Relaxed structures from a DFT study of an adlayer of AlF on Al-terminated Al3Ta(110)

They can include metastable forms and reference structures, such as a clean host or a free molecule. Learned potentials proposed many of the starting structures, and made any amorphous part.

A slab (Al75F9Ta18), relaxed in rev-vdW-DF2 with the first 48 atoms held:
102
Lattice="10.8783 0 0 -2.7196 12.8247 0 0 0 25" pbc="T T F"
Al 1.36 2.138 6
Al 4.079 2.138 6
Al 6.799 2.138 6
Al 9.518 2.138 6
Al -1.36 6.412 6
Al 1.36 6.412 6
Al 4.079 6.412 6
Al 6.799 6.412 6
Al -1.36 10.687 6
Al 1.36 10.687 6
Al 4.079 10.687 6
Al 6.799 10.687 6
Al 0 0 7.36
Ta 2.72 0 7.36
Al 5.439 0 7.36
Ta 8.159 0 7.36
Ta 0 4.275 7.36
Al 2.72 4.275 7.36
Ta 5.439 4.275 7.36
Al 8.159 4.275 7.36
Al 0 8.55 7.36
Ta 2.72 8.55 7.36
Al 5.439 8.55 7.36
Ta 8.159 8.55 7.36
Al 1.36 2.138 8.72
Al 4.079 2.138 8.72
Al 6.799 2.138 8.72
Al 9.518 2.138 8.72
Al -1.36 6.412 8.72
Al 1.36 6.412 8.72
Al 4.079 6.412 8.72
Al 6.799 6.412 8.72
Al -1.36 10.687 8.72
Al 1.36 10.687 8.72
Al 4.079 10.687 8.72
Al 6.799 10.687 8.72
Ta 0 0 10.079
Al 2.72 0 10.079
Ta 5.439 0 10.079
Al 8.159 0 10.079
Al 0 4.275 10.079
Ta 2.72 4.275 10.079
Al 5.439 4.275 10.079
Ta 8.159 4.275 10.079
Ta 0 8.55 10.079
Al 2.72 8.55 10.079
Ta 5.439 8.55 10.079
Al 8.159 8.55 10.079
Al 1.368 2.14 11.417
Al 4.091 2.124 11.429
Al 6.806 2.13 11.421
Al 9.519 2.152 11.438
Al 1.354 6.426 11.38
Al 4.085 6.423 11.398
Al 6.792 6.405 11.421
Al 9.516 6.416 11.404
Al -1.364 10.673 11.445
Al 6.797 10.671 11.445
Al 1.356 10.69 11.454
Al 4.084 10.688 11.461
Ta 2.721 0.021 12.761
Ta 8.173 0.022 12.764
Ta 0.004 4.302 12.76
Al 2.727 4.281 12.78
Ta 5.439 4.277 12.777
Ta 8.145 8.442 12.847
Ta 2.71 8.556 12.773
Al 0.009 0.002 12.922
Al 8.163 4.327 12.906
Al 2.728 12.76 12.938
Al -0.012 8.599 13.019
Al 5.426 8.551 13.055
Al 3.982 6.414 14.046
Al 1.367 6.465 13.985
Al 1.35 2.14 14.084
Al 4.035 2.159 14.129
Al 6.812 2.151 14.085
Al -1.356 6.413 14.098
Al 6.719 6.359 14.147
Al -1.344 10.795 14.131
Al 6.774 10.789 14.127
Al 9.532 2.109 14.167
Al 1.36 10.627 14.254
Al 4.081 10.622 14.262
Al -0.476 4.167 15.437
Al 8.141 8.946 15.425
Al 7.729 0.02 15.529
Al 2.557 4.275 15.549
Al 0.412 12.822 15.534
Al 5.263 4.326 15.551
F 6.481 5.648 15.949
F 9.488 5.664 15.894
Al 5.469 1.419 16.24
Al -0.034 1.143 16.418
Al 2.705 11.505 16.471
F 1.542 0.137 16.564
F 9.314 0.096 16.584
F 0.938 4.421 16.552
F 5.613 3.165 16.965
F 8.136 8.46 17.014
F 0.006 1.944 17.882
F 2.725 10.764 17.972

A slab (Al75F9Ta18), relaxed in rev-vdW-DF2 with the first 48 atoms held:
102
Lattice="10.8783 0 0 -2.7196 12.8247 0 0 0 25" pbc="T T F"
Al 1.36 2.138 6
Al 4.079 2.138 6
Al 6.799 2.138 6
Al 9.518 2.138 6
Al -1.36 6.412 6
Al 1.36 6.412 6
Al 4.079 6.412 6
Al 6.799 6.412 6
Al -1.36 10.687 6
Al 1.36 10.687 6
Al 4.079 10.687 6
Al 6.799 10.687 6
Al 0 0 7.36
Ta 2.72 0 7.36
Al 5.439 0 7.36
Ta 8.159 0 7.36
Ta 0 4.275 7.36
Al 2.72 4.275 7.36
Ta 5.439 4.275 7.36
Al 8.159 4.275 7.36
Al 0 8.55 7.36
Ta 2.72 8.55 7.36
Al 5.439 8.55 7.36
Ta 8.159 8.55 7.36
Al 1.36 2.138 8.72
Al 4.079 2.138 8.72
Al 6.799 2.138 8.72
Al 9.518 2.138 8.72
Al -1.36 6.412 8.72
Al 1.36 6.412 8.72
Al 4.079 6.412 8.72
Al 6.799 6.412 8.72
Al -1.36 10.687 8.72
Al 1.36 10.687 8.72
Al 4.079 10.687 8.72
Al 6.799 10.687 8.72
Ta 0 0 10.079
Al 2.72 0 10.079
Ta 5.439 0 10.079
Al 8.159 0 10.079
Al 0 4.275 10.079
Ta 2.72 4.275 10.079
Al 5.439 4.275 10.079
Ta 8.159 4.275 10.079
Ta 0 8.55 10.079
Al 2.72 8.55 10.079
Ta 5.439 8.55 10.079
Al 8.159 8.55 10.079
Al 1.366 2.139 11.42
Al 4.103 2.142 11.417
Al 6.811 2.137 11.417
Al 9.53 2.141 11.383
Al 1.34 6.416 11.419
Al 6.795 6.407 11.439
Al 9.508 6.431 11.44
Al 1.358 10.692 11.414
Al 4.064 10.697 11.446
Al 6.797 10.676 11.384
Al 4.059 6.394 11.453
Al -1.366 10.682 11.544
Ta -0.017 4.291 12.721
Ta 2.788 0.034 12.758
Ta 8.213 0.011 12.785
Ta 5.477 4.262 12.765
Ta 2.663 8.516 12.766
Al 5.362 8.531 12.797
Ta 8.079 8.529 12.802
Al 0.066 0.048 12.927
Al 2.699 4.239 12.906
Al 8.175 4.235 12.948
Al 5.487 0.039 13.043
Al -0.067 8.628 13.002
Al 9.612 2.109 14.004
Al 6.938 10.8 13.98
Al 1.445 2.046 14.137
Al 4.11 2.146 14.091
Al 6.903 2.073 14.139
Al 9.468 6.389 14.136
Al 1.456 10.716 14.073
Al 4.079 6.268 14.206
Al 6.799 6.334 14.171
Al 1.307 6.409 14.151
Al 4.199 10.785 14.178
Al -1.181 11.151 14.468
Al 0.409 4.135 15.363
Al 3.338 8.606 15.392
Al 8.773 9.048 15.437
Al 5.913 8.512 15.465
Al 5.557 4.005 15.596
F 6.742 2.57 15.926
Al 2.996 3.996 16.051
F 7.235 9.172 16.538
F -0.763 4.459 16.736
Al -1.229 6.317 16.687
Al 1.725 6.434 16.73
F -1.36 8.192 16.85
Al 6.441 6.016 16.939
F 2.456 8.072 16.955
F 2.722 5.322 17.646
F 8.175 6.033 17.677
F 0.26 6.535 17.788
F 5.663 6.953 18.1

A slab (Al75F9Ta18), relaxed in rev-vdW-DF2 with the first 48 atoms held:
102
Lattice="10.8783 0 0 -2.7196 12.8247 0 0 0 25" pbc="T T F"
Al 1.36 2.138 6
Al 4.079 2.138 6
Al 6.799 2.138 6
Al 9.518 2.138 6
Al -1.36 6.412 6
Al 1.36 6.412 6
Al 4.079 6.412 6
Al 6.799 6.412 6
Al -1.36 10.687 6
Al 1.36 10.687 6
Al 4.079 10.687 6
Al 6.799 10.687 6
Al 0 0 7.36
Ta 2.72 0 7.36
Al 5.439 0 7.36
Ta 8.159 0 7.36
Ta 0 4.275 7.36
Al 2.72 4.275 7.36
Ta 5.439 4.275 7.36
Al 8.159 4.275 7.36
Al 0 8.55 7.36
Ta 2.72 8.55 7.36
Al 5.439 8.55 7.36
Ta 8.159 8.55 7.36
Al 1.36 2.138 8.72
Al 4.079 2.138 8.72
Al 6.799 2.138 8.72
Al 9.518 2.138 8.72
Al -1.36 6.412 8.72
Al 1.36 6.412 8.72
Al 4.079 6.412 8.72
Al 6.799 6.412 8.72
Al -1.36 10.687 8.72
Al 1.36 10.687 8.72
Al 4.079 10.687 8.72
Al 6.799 10.687 8.72
Ta 0 0 10.079
Al 2.72 0 10.079
Ta 5.439 0 10.079
Al 8.159 0 10.079
Al 0 4.275 10.079
Ta 2.72 4.275 10.079
Al 5.439 4.275 10.079
Ta 8.159 4.275 10.079
Ta 0 8.55 10.079
Al 2.72 8.55 10.079
Ta 5.439 8.55 10.079
Al 8.159 8.55 10.079
Al 1.36 2.135 11.432
Al 4.086 2.135 11.401
Al 6.796 2.139 11.423
Al 9.521 2.141 11.392
Al 1.355 6.411 11.422
Al 9.51 6.42 11.428
Al -1.352 10.688 11.419
Al 1.367 10.68 11.419
Al 4.07 10.685 11.443
Al 6.798 10.692 11.378
Al 4.075 6.401 11.452
Al 6.803 6.416 11.465
Ta -0.026 4.289 12.739
Ta 2.699 8.514 12.734
Ta 8.188 0.013 12.782
Ta 5.459 4.252 12.804
Ta 8.158 8.569 12.783
Ta 0.021 12.806 12.753
Al 2.696 4.258 12.932
Al -0.001 8.544 12.95
Al 5.415 8.557 12.926
Al 5.457 0.005 13.005
Al 8.156 4.258 12.983
Al -2.686 12.821 12.976
Al 4.055 2.084 14.037
Al 9.582 2.104 14.007
Al 6.814 10.772 13.989
Al 1.4 2.024 14.129
Al 6.877 2.061 14.135
Al 9.52 6.369 14.134
Al -1.316 10.746 14.076
Al 1.396 10.716 14.078
Al 1.357 6.412 14.168
Al 4.074 6.377 14.195
Al 6.756 6.411 14.245
Al 4.113 10.792 14.16
Al 0.383 4.172 15.392
Al 8.153 8.504 15.404
Al 3.031 8.764 15.413
Al 5.405 3.861 15.652
F 6.592 2.401 15.936
Al 2.837 3.531 15.996
Al 5.319 8.063 16.185
F 6.776 9.163 16.472
Al -1.319 6.277 16.717
F -0.812 4.433 16.75
Al 1.678 6.495 16.822
F 1.921 8.321 16.819
Al 6.569 5.729 16.885
F 9.089 8.139 16.896
F 5.721 7.099 17.737
F 8.156 5.859 17.812
F 0.101 6.593 17.783
F 2.766 5.968 17.987

A slab (Al75F9Ta18), relaxed in rev-vdW-DF2 with the first 48 atoms held:
102
Lattice="10.8783 0 0 -2.7196 12.8247 0 0 0 25" pbc="T T F"
Al 1.36 2.138 6
Al 4.079 2.138 6
Al 6.799 2.138 6
Al 9.518 2.138 6
Al -1.36 6.412 6
Al 1.36 6.412 6
Al 4.079 6.412 6
Al 6.799 6.412 6
Al -1.36 10.687 6
Al 1.36 10.687 6
Al 4.079 10.687 6
Al 6.799 10.687 6
Al 0 0 7.36
Ta 2.72 0 7.36
Al 5.439 0 7.36
Ta 8.159 0 7.36
Ta 0 4.275 7.36
Al 2.72 4.275 7.36
Ta 5.439 4.275 7.36
Al 8.159 4.275 7.36
Al 0 8.55 7.36
Ta 2.72 8.55 7.36
Al 5.439 8.55 7.36
Ta 8.159 8.55 7.36
Al 1.36 2.138 8.72
Al 4.079 2.138 8.72
Al 6.799 2.138 8.72
Al 9.518 2.138 8.72
Al -1.36 6.412 8.72
Al 1.36 6.412 8.72
Al 4.079 6.412 8.72
Al 6.799 6.412 8.72
Al -1.36 10.687 8.72
Al 1.36 10.687 8.72
Al 4.079 10.687 8.72
Al 6.799 10.687 8.72
Ta 0 0 10.079
Al 2.72 0 10.079
Ta 5.439 0 10.079
Al 8.159 0 10.079
Al 0 4.275 10.079
Ta 2.72 4.275 10.079
Al 5.439 4.275 10.079
Ta 8.159 4.275 10.079
Ta 0 8.55 10.079
Al 2.72 8.55 10.079
Ta 5.439 8.55 10.079
Al 8.159 8.55 10.079
Al 1.351 2.128 11.433
Al 4.083 2.135 11.43
Al 6.794 2.131 11.419
Al 9.521 2.136 11.397
Al -1.362 6.429 11.379
Al 1.353 6.415 11.429
Al 4.066 6.396 11.431
Al -1.357 10.686 11.441
Al 1.367 10.69 11.392
Al 4.075 10.694 11.43
Al 6.797 10.683 11.386
Al 6.807 6.404 11.464
Ta -0.047 4.297 12.732
Ta 8.187 0.01 12.781
Ta 5.45 4.263 12.76
Ta 2.718 8.528 12.794
Al 5.404 8.49 12.787
Ta 0.035 12.801 12.791
Al 2.667 4.214 12.934
Al 8.148 4.19 12.948
Ta 8.136 8.574 12.909
Al 0.051 0.034 12.969
Al 5.467 0.048 13.048
Al -0.004 8.588 12.957
Al 9.595 2.102 14.031
Al 9.495 6.346 13.976
Al 1.449 10.717 14.009
Al 6.859 10.843 13.979
Al 4.072 2.131 14.11
Al 4.037 6.226 14.15
Al 4.155 10.743 14.114
Al 1.409 2.022 14.17
Al 6.882 2.074 14.156
Al 6.831 6.275 14.221
Al 1.316 6.431 14.157
Al -1.275 10.78 14.171
Al 0.371 4.157 15.387
Al 3.571 8.466 15.423
Al 6.176 8.659 15.396
Al 5.506 3.994 15.556
Al 8.937 8.419 15.627
F 6.748 2.678 15.947
F -1.107 10.014 15.936
Al 2.926 3.913 16.108
Al 5.377 6.301 16.59
F -0.871 4.685 16.674
Al 1.748 6.481 16.719
F 7.464 8.95 16.661
F 2.544 8.092 16.944
Al -1.33 6.386 17.196
F 2.673 5.285 17.634
F 0.369 6.687 17.859
F 5.147 6.943 18.123
F 8.556 6.104 18.5

A slab (Al78F12Ta18), relaxed in rev-vdW-DF2 with the first 48 atoms held:
108
Lattice="10.8783 0 0 -2.7196 12.8247 0 0 0 25" pbc="T T F"
Al 1.36 2.138 6
Al 4.079 2.138 6
Al 6.799 2.138 6
Al 9.518 2.138 6
Al -1.36 6.412 6
Al 1.36 6.412 6
Al 4.079 6.412 6
Al 6.799 6.412 6
Al -1.36 10.687 6
Al 1.36 10.687 6
Al 4.079 10.687 6
Al 6.799 10.687 6
Al 0 0 7.36
Ta 2.72 0 7.36
Al 5.439 0 7.36
Ta 8.159 0 7.36
Ta 0 4.275 7.36
Al 2.72 4.275 7.36
Ta 5.439 4.275 7.36
Al 8.159 4.275 7.36
Al 0 8.55 7.36
Ta 2.72 8.55 7.36
Al 5.439 8.55 7.36
Ta 8.159 8.55 7.36
Al 1.36 2.138 8.72
Al 4.079 2.138 8.72
Al 6.799 2.138 8.72
Al 9.518 2.138 8.72
Al -1.36 6.412 8.72
Al 1.36 6.412 8.72
Al 4.079 6.412 8.72
Al 6.799 6.412 8.72
Al -1.36 10.687 8.72
Al 1.36 10.687 8.72
Al 4.079 10.687 8.72
Al 6.799 10.687 8.72
Ta 0 0 10.079
Al 2.72 0 10.079
Ta 5.439 0 10.079
Al 8.159 0 10.079
Al 0 4.275 10.079
Ta 2.72 4.275 10.079
Al 5.439 4.275 10.079
Ta 8.159 4.275 10.079
Ta 0 8.55 10.079
Al 2.72 8.55 10.079
Ta 5.439 8.55 10.079
Al 8.159 8.55 10.079
Al 4.072 2.134 11.421
Al 6.799 2.143 11.418
Al 9.521 2.142 11.354
Al -1.357 6.414 11.415
Al 1.353 6.426 11.432
Al 4.089 6.425 11.394
Al 6.798 6.413 11.412
Al 1.375 10.7 11.443
Al 4.093 10.691 11.43
Al 1.35 2.133 11.483
Al -1.36 10.672 11.468
Al 6.809 10.665 11.47
Ta 2.784 8.581 12.746
Ta 2.729 0.013 12.766
Ta -0.042 4.284 12.808
Al 2.689 4.287 12.822
Ta 5.43 4.286 12.757
Ta 8.16 8.459 12.839
Ta 5.465 12.809 12.782
Al 5.456 0.026 12.938
Al 8.139 4.341 12.918
Al 0.01 8.595 12.918
Al -2.702 12.81 12.921
Al 5.476 8.567 12.989
Al 9.509 2.133 13.91
Al 4.015 6.385 14.032
Al 4.042 2.239 14.12
Al 6.84 2.228 14.076
Al -1.331 6.418 14.109
Al 6.741 6.361 14.132
Al 1.364 6.512 14.117
Al 1.402 10.66 14.205
Al 4.147 10.74 14.171
Al -1.276 10.801 14.208
Al 1.329 2.01 14.323
Al 6.833 10.761 14.25
Al 3.311 0.072 15.485
Al 7.782 0.188 15.524
Al -0.301 4.294 15.536
Al 3.025 8.657 15.524
Al 8.318 8.816 15.484
Al 2.726 4.404 15.571
Al 5.346 4.364 15.576
Al 0.469 8.563 15.729
F 9.494 5.664 15.947
F 6.582 5.658 15.957
Al 5.549 1.48 16.216
Al 2.808 11.555 16.447
Al 5.747 9.853 16.519
F 9.232 0.541 16.634
Al -0.044 1.424 16.587
F 1.169 4.631 16.59
F -1.169 8.485 16.634
F 4.486 8.521 16.658
F 10.022 3.091 16.792
F 7.111 8.625 16.811
F 5.689 3.18 16.995
F 5.688 10.76 17.916
F 0.677 1.047 18.036
F 2.609 10.938 17.995

A slab (Al78F12Ta18), relaxed in rev-vdW-DF2 with the first 48 atoms held:
108
Lattice="10.8783 0 0 -2.7196 12.8247 0 0 0 25" pbc="T T F"
Al 1.36 2.138 6
Al 4.079 2.138 6
Al 6.799 2.138 6
Al 9.518 2.138 6
Al -1.36 6.412 6
Al 1.36 6.412 6
Al 4.079 6.412 6
Al 6.799 6.412 6
Al -1.36 10.687 6
Al 1.36 10.687 6
Al 4.079 10.687 6
Al 6.799 10.687 6
Al 0 0 7.36
Ta 2.72 0 7.36
Al 5.439 0 7.36
Ta 8.159 0 7.36
Ta 0 4.275 7.36
Al 2.72 4.275 7.36
Ta 5.439 4.275 7.36
Al 8.159 4.275 7.36
Al 0 8.55 7.36
Ta 2.72 8.55 7.36
Al 5.439 8.55 7.36
Ta 8.159 8.55 7.36
Al 1.36 2.138 8.72
Al 4.079 2.138 8.72
Al 6.799 2.138 8.72
Al 9.518 2.138 8.72
Al -1.36 6.412 8.72
Al 1.36 6.412 8.72
Al 4.079 6.412 8.72
Al 6.799 6.412 8.72
Al -1.36 10.687 8.72
Al 1.36 10.687 8.72
Al 4.079 10.687 8.72
Al 6.799 10.687 8.72
Ta 0 0 10.079
Al 2.72 0 10.079
Ta 5.439 0 10.079
Al 8.159 0 10.079
Al 0 4.275 10.079
Ta 2.72 4.275 10.079
Al 5.439 4.275 10.079
Ta 8.159 4.275 10.079
Ta 0 8.55 10.079
Al 2.72 8.55 10.079
Ta 5.439 8.55 10.079
Al 8.159 8.55 10.079
Al 1.36 2.14 11.416
Al 4.081 2.138 11.384
Al 6.808 2.123 11.446
Al 9.524 2.135 11.444
Al 1.36 6.421 11.413
Al 4.082 6.425 11.448
Al 6.799 6.413 11.405
Al 9.514 6.407 11.444
Al -1.364 10.679 11.423
Al 1.36 10.684 11.411
Al 4.086 10.691 11.394
Al 6.799 10.697 11.444
Ta 5.406 4.261 12.801
Ta 2.716 8.595 12.779
Ta 8.128 8.56 12.753
Ta 0.037 12.803 12.771
Al 2.755 12.795 12.828
Ta 5.457 12.818 12.765
Ta 0.05 4.287 12.899
Al 2.73 4.288 12.861
Al -0.041 8.559 12.917
Al 8.143 4.275 13.019
Al 5.445 8.595 12.981
Al -2.711 12.796 12.951
Al 4.136 2.066 13.987
Al 6.779 6.394 14.034
Al 1.441 2.099 14.061
Al 9.538 2.201 14.13
Al 9.462 6.374 14.129
Al 1.377 6.483 14.054
Al 1.254 10.642 14.098
Al 4.085 10.748 14.077
Al 6.796 2.151 14.152
Al 4.141 6.531 14.181
Al -1.4 10.648 14.166
Al 6.795 10.695 14.18
Al 2.494 0.038 15.543
Al 8.831 0.123 15.544
Al 4.144 4.329 15.535
Al 8.388 8.425 15.535
Al 2.205 8.54 15.523
Al 0.683 4.273 15.727
F 3.348 11.463 15.739
Al 5.826 0.453 15.908
Al 0.218 1.368 16.22
Al -0.109 7.204 16.205
F 2.435 4.285 16.296
Al -0.041 9.87 16.442
Al 5.136 7.397 16.504
F 6.785 8.257 16.543
Al 8.249 11.503 16.468
F 4.148 0.262 16.594
F 3.729 8.619 16.613
F 7.452 0.365 16.809
F 5.044 3.802 16.847
F 0.202 3.014 17.03
F 0.165 5.558 16.986
F 0.188 10.592 17.944
F 5.109 6.697 18.008
F 8.009 10.78 17.965

A slab (Al78F12Ta18), relaxed in rev-vdW-DF2 with the first 48 atoms held:
108
Lattice="10.8783 0 0 -2.7196 12.8247 0 0 0 25" pbc="T T F"
Al 1.36 2.138 6
Al 4.079 2.138 6
Al 6.799 2.138 6
Al 9.518 2.138 6
Al -1.36 6.412 6
Al 1.36 6.412 6
Al 4.079 6.412 6
Al 6.799 6.412 6
Al -1.36 10.687 6
Al 1.36 10.687 6
Al 4.079 10.687 6
Al 6.799 10.687 6
Al 0 0 7.36
Ta 2.72 0 7.36
Al 5.439 0 7.36
Ta 8.159 0 7.36
Ta 0 4.275 7.36
Al 2.72 4.275 7.36
Ta 5.439 4.275 7.36
Al 8.159 4.275 7.36
Al 0 8.55 7.36
Ta 2.72 8.55 7.36
Al 5.439 8.55 7.36
Ta 8.159 8.55 7.36
Al 1.36 2.138 8.72
Al 4.079 2.138 8.72
Al 6.799 2.138 8.72
Al 9.518 2.138 8.72
Al -1.36 6.412 8.72
Al 1.36 6.412 8.72
Al 4.079 6.412 8.72
Al 6.799 6.412 8.72
Al -1.36 10.687 8.72
Al 1.36 10.687 8.72
Al 4.079 10.687 8.72
Al 6.799 10.687 8.72
Ta 0 0 10.079
Al 2.72 0 10.079
Ta 5.439 0 10.079
Al 8.159 0 10.079
Al 0 4.275 10.079
Ta 2.72 4.275 10.079
Al 5.439 4.275 10.079
Ta 8.159 4.275 10.079
Ta 0 8.55 10.079
Al 2.72 8.55 10.079
Ta 5.439 8.55 10.079
Al 8.159 8.55 10.079
Al 4.081 2.133 11.418
Al 6.807 2.142 11.416
Al 9.52 2.141 11.356
Al 1.341 6.422 11.39
Al 4.085 6.429 11.434
Al 6.797 6.413 11.418
Al 9.512 6.416 11.422
Al 1.369 10.7 11.433
Al 4.086 10.68 11.442
Al 1.352 2.131 11.474
Al -1.363 10.686 11.457
Al 6.807 10.664 11.472
Ta 2.745 0.02 12.755
Al 2.698 4.224 12.833
Ta -0.045 4.288 12.798
Ta 5.446 4.278 12.757
Ta 8.172 8.476 12.835
Al -0.027 8.616 12.816
Ta 2.713 8.572 12.85
Ta 5.469 12.797 12.771
Al 0.01 0 12.921
Al 5.472 0.046 12.914
Al 8.14 4.334 12.927
Al 5.472 8.576 12.954
Al 9.512 2.13 13.918
Al 1.376 6.369 13.99
Al 4.074 2.204 14.133
Al 6.85 2.215 14.076
Al 4.029 6.284 14.102
Al -1.345 6.411 14.135
Al 6.739 6.376 14.151
Al 1.432 10.776 14.162
Al 4.137 10.781 14.198
Al -1.282 10.925 14.212
Al 1.347 2.008 14.315
Al 6.867 10.705 14.261
Al 7.821 0.173 15.512
Al -0.263 4.263 15.541
Al 3.696 8.456 15.475
Al 8.955 8.791 15.465
Al 3.233 0.081 15.574
Al 2.782 4.318 15.595
Al 5.408 4.332 15.592
Al 0.716 8.542 15.55
F 6.628 5.643 15.966
F 9.513 5.6 15.965
Al 5.572 1.473 16.238
Al 2.824 11.597 16.439
F 9.27 0.523 16.621
Al 0.011 1.385 16.59
F 1.214 4.649 16.572
F 2.269 8.354 16.61
F 5.023 8.601 16.71
Al 6.327 9.908 16.663
F 10.097 3.059 16.809
F 7.786 8.764 16.864
F 5.771 3.166 17.018
F 2.767 10.854 17.94
F 0.705 1.003 18.05
F 6.19 10.706 18.112

A slab (Al78F12Ta18), relaxed in rev-vdW-DF2 with the first 48 atoms held:
108
Lattice="10.8783 0 0 -2.7196 12.8247 0 0 0 25" pbc="T T F"
Al 1.36 2.138 6
Al 4.079 2.138 6
Al 6.799 2.138 6
Al 9.518 2.138 6
Al -1.36 6.412 6
Al 1.36 6.412 6
Al 4.079 6.412 6
Al 6.799 6.412 6
Al -1.36 10.687 6
Al 1.36 10.687 6
Al 4.079 10.687 6
Al 6.799 10.687 6
Al 0 0 7.36
Ta 2.72 0 7.36
Al 5.439 0 7.36
Ta 8.159 0 7.36
Ta 0 4.275 7.36
Al 2.72 4.275 7.36
Ta 5.439 4.275 7.36
Al 8.159 4.275 7.36
Al 0 8.55 7.36
Ta 2.72 8.55 7.36
Al 5.439 8.55 7.36
Ta 8.159 8.55 7.36
Al 1.36 2.138 8.72
Al 4.079 2.138 8.72
Al 6.799 2.138 8.72
Al 9.518 2.138 8.72
Al -1.36 6.412 8.72
Al 1.36 6.412 8.72
Al 4.079 6.412 8.72
Al 6.799 6.412 8.72
Al -1.36 10.687 8.72
Al 1.36 10.687 8.72
Al 4.079 10.687 8.72
Al 6.799 10.687 8.72
Ta 0 0 10.079
Al 2.72 0 10.079
Ta 5.439 0 10.079
Al 8.159 0 10.079
Al 0 4.275 10.079
Ta 2.72 4.275 10.079
Al 5.439 4.275 10.079
Ta 8.159 4.275 10.079
Ta 0 8.55 10.079
Al 2.72 8.55 10.079
Ta 5.439 8.55 10.079
Al 8.159 8.55 10.079
Al 6.801 2.141 11.418
Al 9.509 2.155 11.419
Al 1.363 6.404 11.412
Al 4.076 6.412 11.399
Al 6.791 6.412 11.394
Al 9.516 6.403 11.389
Al -1.345 10.686 11.42
Al 1.376 10.701 11.424
Al 4.087 10.693 11.407
Al 6.812 10.675 11.446
Al 1.354 2.135 11.468
Al 4.081 2.136 11.467
Ta 2.761 0.007 12.824
Ta 8.201 0.004 12.752
Ta -0.051 4.291 12.829
Ta 5.415 4.277 12.823
Al 0.018 8.549 12.805
Ta 8.175 8.489 12.767
Ta 2.737 8.568 12.82
Al 0.035 0.056 12.948
Al 2.678 4.241 12.944
Al 8.122 4.29 12.944
Al 5.469 8.567 12.917
Al 2.763 12.796 12.914
Al 9.47 6.434 14.038
Al 4.015 6.461 14.021
Al 6.833 2.072 14.112
Al 9.492 2.134 14.083
Al 1.316 6.412 14.053
Al 6.712 6.423 14.084
Al 1.362 10.641 14.132
Al 4.146 10.634 14.078
Al -1.366 10.751 14.062
Al 6.823 10.766 14.16
Al 1.308 2.151 14.277
Al 4.074 2.163 14.264
Al 7.579 8.73 15.421
Al 5.314 12.651 15.52
Al -0.359 4.384 15.601
Al 4.887 4.355 15.576
Al -0.339 8.774 15.563
Al 0.584 12.726 15.564
Al 2.248 8.408 15.737
F 9.529 5.921 15.883
F 6.723 7.216 15.912
Al 2.592 5.457 16.202
Al 2.934 11.346 16.23
Al 5.671 1.168 16.375
Al 7.712 3.037 16.359
Al 0.377 1.04 16.512
F 6.549 4.428 16.546
F 9.671 0.082 16.575
F 8.957 8.634 16.613
F -0.885 12.709 16.71
F 0.994 4.699 16.82
F 9.273 3.705 16.934
F 2.845 9.685 17.031
F 2.615 7.088 17.059
F 6.776 2.141 17.657
F 0.347 1.766 18.019

A slab (Al81F15Ta18), relaxed in rev-vdW-DF2 with the first 48 atoms held:
114
Lattice="10.8783 0 0 -2.7196 12.8247 0 0 0 25" pbc="T T F"
Al 1.36 2.138 6
Al 4.079 2.138 6
Al 6.799 2.138 6
Al 9.518 2.138 6
Al -1.36 6.412 6
Al 1.36 6.412 6
Al 4.079 6.412 6
Al 6.799 6.412 6
Al -1.36 10.687 6
Al 1.36 10.687 6
Al 4.079 10.687 6
Al 6.799 10.687 6
Al 0 0 7.36
Ta 2.72 0 7.36
Al 5.439 0 7.36
Ta 8.159 0 7.36
Ta 0 4.275 7.36
Al 2.72 4.275 7.36
Ta 5.439 4.275 7.36
Al 8.159 4.275 7.36
Al 0 8.55 7.36
Ta 2.72 8.55 7.36
Al 5.439 8.55 7.36
Ta 8.159 8.55 7.36
Al 1.36 2.138 8.72
Al 4.079 2.138 8.72
Al 6.799 2.138 8.72
Al 9.518 2.138 8.72
Al -1.36 6.412 8.72
Al 1.36 6.412 8.72
Al 4.079 6.412 8.72
Al 6.799 6.412 8.72
Al -1.36 10.687 8.72
Al 1.36 10.687 8.72
Al 4.079 10.687 8.72
Al 6.799 10.687 8.72
Ta 0 0 10.079
Al 2.72 0 10.079
Ta 5.439 0 10.079
Al 8.159 0 10.079
Al 0 4.275 10.079
Ta 2.72 4.275 10.079
Al 5.439 4.275 10.079
Ta 8.159 4.275 10.079
Ta 0 8.55 10.079
Al 2.72 8.55 10.079
Ta 5.439 8.55 10.079
Al 8.159 8.55 10.079
Al 1.365 2.143 11.422
Al 4.088 2.127 11.375
Al 6.807 2.131 11.395
Al 9.523 2.14 11.435
Al 1.364 6.412 11.396
Al 6.794 6.412 11.435
Al 9.516 6.417 11.433
Al -1.364 10.687 11.411
Al 1.363 10.681 11.438
Al 4.092 10.689 11.449
Al 6.801 10.689 11.433
Al 4.075 6.412 11.476
Ta 0.016 12.812 12.746
Ta 8.186 0.011 12.757
Ta 5.442 4.266 12.765
Ta 2.726 8.564 12.763
Ta 8.154 8.554 12.791
Al 0.006 -0.001 12.93
Al 8.154 4.242 12.914
Ta 0.021 4.266 12.896
Al 0.002 8.563 12.894
Al 2.733 12.783 12.94
Al 2.751 4.299 12.952
Al 5.431 8.549 12.971
Al 6.75 2.038 14.038
Al 4.097 2.145 13.97
Al 1.384 6.432 14.02
Al 1.386 2.106 14.07
Al 9.48 2.111 14.137
Al 9.524 6.341 14.104
Al 6.798 6.401 14.143
Al -1.331 10.693 14.138
Al 6.866 10.679 14.143
Al 1.365 10.726 14.165
Al 4.103 10.737 14.193
Al 4.087 6.471 14.298
Al 6.129 4.174 15.442
Al 2.203 8.516 15.446
Al 2.423 0.091 15.497
Al 8.758 8.415 15.501
Al 0.576 4.215 15.75
Al 5.968 12.67 15.691
Al 2.974 12.789 15.953
Al 0.089 1.3 16.221
Al 0.068 7.154 16.214
F 2.272 4.29 16.391
Al 0.028 9.864 16.434
Al 8.363 11.499 16.437
F 3.946 0.372 16.515
Al 6.021 7.332 16.463
Al 7.651 2.085 16.596
F 4.781 4.16 16.726
Al 4.35 10.366 16.746
Al 3.597 5.578 16.787
F 7.694 7.853 16.919
F 0.106 2.938 17.04
F -0.008 5.498 16.975
F 5.494 8.965 17.022
F 3.085 9.056 16.965
F 5.612 11.497 17.303
F 3.131 11.605 17.389
F 5.211 6.417 17.705
F 8.265 10.583 17.844
F 0.316 10.564 17.93
F 2.642 6.231 18.008
F 7.87 2.581 18.181
